Relaxed surfaces of Sr4NTeBi (P4/nmm)

Miller indices refer to the conventional cell with roughly a = 5.1 Å, c = 17.1 Å. A slab's termination, or an adsorbate's site, needn't be the most stable one. Unless it was free, the lattice is the bulk crystal's, which may come from another functional.

A (001) slab (2 Bi, 2 N, 8 Sr and 2 Te atoms), relaxed in r2SCAN+rVV10:
14
Lattice="5.0384 0 0 0 5.0384 0 0 0 29.5792" pbc="T T F"
Sr 3.779 3.779 7.74
Te 1.26 1.26 7.899
N 3.779 3.779 10.078
Sr 3.779 1.26 10.444
Sr 1.26 3.779 10.444
Bi 1.26 1.26 12.838
Sr 3.779 3.779 13.367
Sr 1.26 1.26 16.212
Bi 3.779 3.779 16.741
Sr 3.779 1.26 19.135
Sr 1.26 3.779 19.135
N 1.26 1.26 19.501
Te 3.779 3.779 21.68
Sr 1.26 1.26 21.839
